Relaxed structures: Fd-3m Si(100) on Cmcm Gd3NbO7(010)

4 cells of Si(100) on 1 of Gd3NbO7(010), with [01-1] along [100]; the film is strained by −2.2% and −3.3% in the plane and +2.4% along its normal. The learned potential PET-MAD placed the film on the substrate, for up to three pairs of terminations. DFT then relaxed up to 6 Å on each side of the interface, with the rest of the substrate held and the rest of the film rigid, and the same atoms of each slab alone.

The strained slab of Fd-3m Si(100) alone (H8Si68), relaxed in r2SCAN+rVV10:
76
Lattice="7.4295 0 0 0 7.5122 0 0 0 38.4" pbc="T T F"
Si 3.811 2.546 7.309
Si 0.097 5.202 7.31
Si 0.095 2.987 8.107
Si 3.81 4.761 8.107
Si 2.072 2.07 8.849
Si 5.549 2.069 8.849
Si 1.835 5.679 8.85
Si 5.787 5.678 8.85
Si 1.952 0.119 10.174
Si 5.667 0.118 10.174
Si 1.951 3.874 10.373
Si 5.666 3.873 10.373
Si 0.095 0.129 11.622
Si 3.809 0.107 11.622
Si 0.093 3.88 11.743
Si 3.808 3.869 11.743
Si 0.092 1.996 13.068
Si 3.807 1.996 13.068
Si 0.092 5.752 13.068
Si 3.807 5.752 13.068
Si 1.949 1.996 14.466
Si 5.664 1.996 14.466
Si 1.949 5.752 14.466
Si 5.664 5.752 14.466
Si 1.949 0.118 15.85
Si 5.664 0.118 15.85
Si 1.949 3.874 15.85
Si 5.664 3.874 15.85
Si 0.092 0.118 17.248
Si 3.807 0.118 17.248
Si 0.092 3.874 17.248
Si 3.807 3.874 17.248
Si 0.092 1.996 18.631
Si 3.807 1.996 18.631
Si 0.092 5.752 18.631
Si 3.807 5.752 18.631
Si 1.949 1.996 20.029
Si 5.664 1.996 20.029
Si 1.949 5.752 20.029
Si 5.664 5.752 20.029
Si 1.949 0.118 21.413
Si 5.664 0.118 21.413
Si 1.949 3.874 21.413
Si 5.664 3.874 21.413
Si 0.092 0.118 22.811
Si 3.807 0.118 22.811
Si 0.092 3.874 22.811
Si 3.807 3.874 22.811
Si 0.092 1.996 24.194
Si 3.807 1.996 24.194
Si 0.092 5.752 24.194
Si 3.807 5.752 24.194
Si 1.949 1.996 25.588
Si 5.664 1.996 25.588
Si 1.949 5.752 25.588
Si 5.664 5.752 25.588
Si 1.979 0.118 26.967
Si 5.694 0.118 26.967
Si 1.979 3.874 26.967
Si 5.694 3.874 26.967
Si 0.125 0.122 28.36
Si 3.839 0.122 28.36
Si 0.125 3.878 28.36
Si 3.839 3.878 28.36
Si 3.508 2 29.676
Si 7.223 2 29.676
Si 3.508 5.756 29.676
Si 7.223 5.756 29.676
H 2.032 2.001 29.85
H 5.746 2.001 29.85
H 2.032 5.757 29.85
H 5.746 5.757 29.85
H 0.289 1.998 31.075
H 4.003 1.998 31.075
H 0.289 5.754 31.075
H 4.003 5.754 31.075
